Relaxed crystal structures

UWB4 (Cmmm), relaxed in PBE:
{"group": "Cmmm", "cell": {"a": 7.355, "b": 9.387, "c": 3.646}, "sites": [["U", "4i", 0, 0.3012, 0], ["W", "4g", 0.1814, 0, 0], ["B", "4j", 0, 0.0935, 0.5], ["B", "4h", 0.3808, 0, 0.5], ["B", "8q", 0.2238, 0.1597, 0.5]]}

TaCoB2 (Pnma), relaxed in PBE:
{"group": "Pnma", "cell": {"a": 5.952, "b": 3.145, "c": 8.163}, "sites": [["Ta", "4c", 0.8635, 0.25, 0.1325], ["Co", "4c", 0.4927, 0.75, 0.1143], ["B", "4c", 0.1648, 0.75, 0.1699], ["B", "4c", 0.2661, 0.25, 0.0756]]}

UTaB4 (Cmmm), relaxed in PBE:
{"group": "Cmmm", "cell": {"a": 7.491, "b": 9.546, "c": 3.648}, "sites": [["U", "4i", 0, 0.3017, 0], ["Ta", "4g", 0.1784, 0, 0], ["B", "4j", 0, 0.0952, 0.5], ["B", "4h", 0.3829, 0, 0.5], ["B", "8q", 0.2242, 0.1611, 0.5]]}

UHf2B6 (P6/mmm), relaxed in PBE:
{"group": "P6/mmm", "cell": {"a": 3.13, "c": 11}, "sites": [["U", "1a", 0, 0, 0], ["Hf", "2e", 0, 0, 0.3401], ["B", "4h", "1/3", "2/3", 0.182], ["B", "2d", "1/3", "2/3", 0.5]]}

UNb5B4 (P4/m), relaxed in PBE:
{"group": "P4/m", "cell": {"a": 6.328, "c": 3.302}, "sites": [["U", "1a", 0, 0, 0], ["Nb", "1c", 0.5, 0.5, 0], ["Nb", "4k", 0.1791, 0.6788, 0.5], ["B", "4j", 0.406, 0.8922, 0]]}

ZrNb5B4 (P4/m), no spin, relaxed in PBE:
{"group": "P4/m", "cell": {"a": 6.277, "c": 3.316}, "sites": [["Zr", "1a", 0, 0, 0], ["Nb", "1c", 0.5, 0.5, 0], ["Nb", "4k", 0.1807, 0.6737, 0.5], ["B", "4j", 0.3983, 0.8953, 0]]}

Ta3CoB6 (Amm2), relaxed in PBE:
{"group": "Amm2", "cell": {"a": 3.073, "b": 3.253, "c": 18.934}, "sites": [["Co", "2a", 0, 0, 0], ["Ta", "2b", 0.5, 0, 0.1199], ["Ta", "2a", 0, 0, 0.2633], ["Ta", "2b", 0.5, 0, 0.4017], ["B", "2b", 0.5, 0, 0.5225], ["B", "2a", 0, 0, 0.5694], ["B", "2a", 0, 0, 0.6671], ["B", "2b", 0.5, 0, 0.7147], ["B", "2b", 0.5, 0, 0.8119], ["B", "2a", 0, 0, 0.8628]]}

Ta3CoB6 (Pmmn), relaxed in PBE:
{"group": "Pmmn", "origin": 2, "cell": {"a": 3.254, "b": 3.102, "c": 18.63}, "sites": [["Co", "2a", 0.25, 0.25, 0.0427], ["Ta", "2b", 0.25, 0.75, 0.1647], ["Ta", "2a", 0.25, 0.25, 0.31], ["Ta", "2b", 0.25, 0.75, 0.4501], ["B", "2a", 0.25, 0.25, 0.935], ["B", "2b", 0.25, 0.75, 0.8862], ["B", "2b", 0.25, 0.75, 0.7877], ["B", "2a", 0.25, 0.25, 0.7393], ["B", "2a", 0.25, 0.25, 0.6416], ["B", "2b", 0.25, 0.75, 0.5889]]}
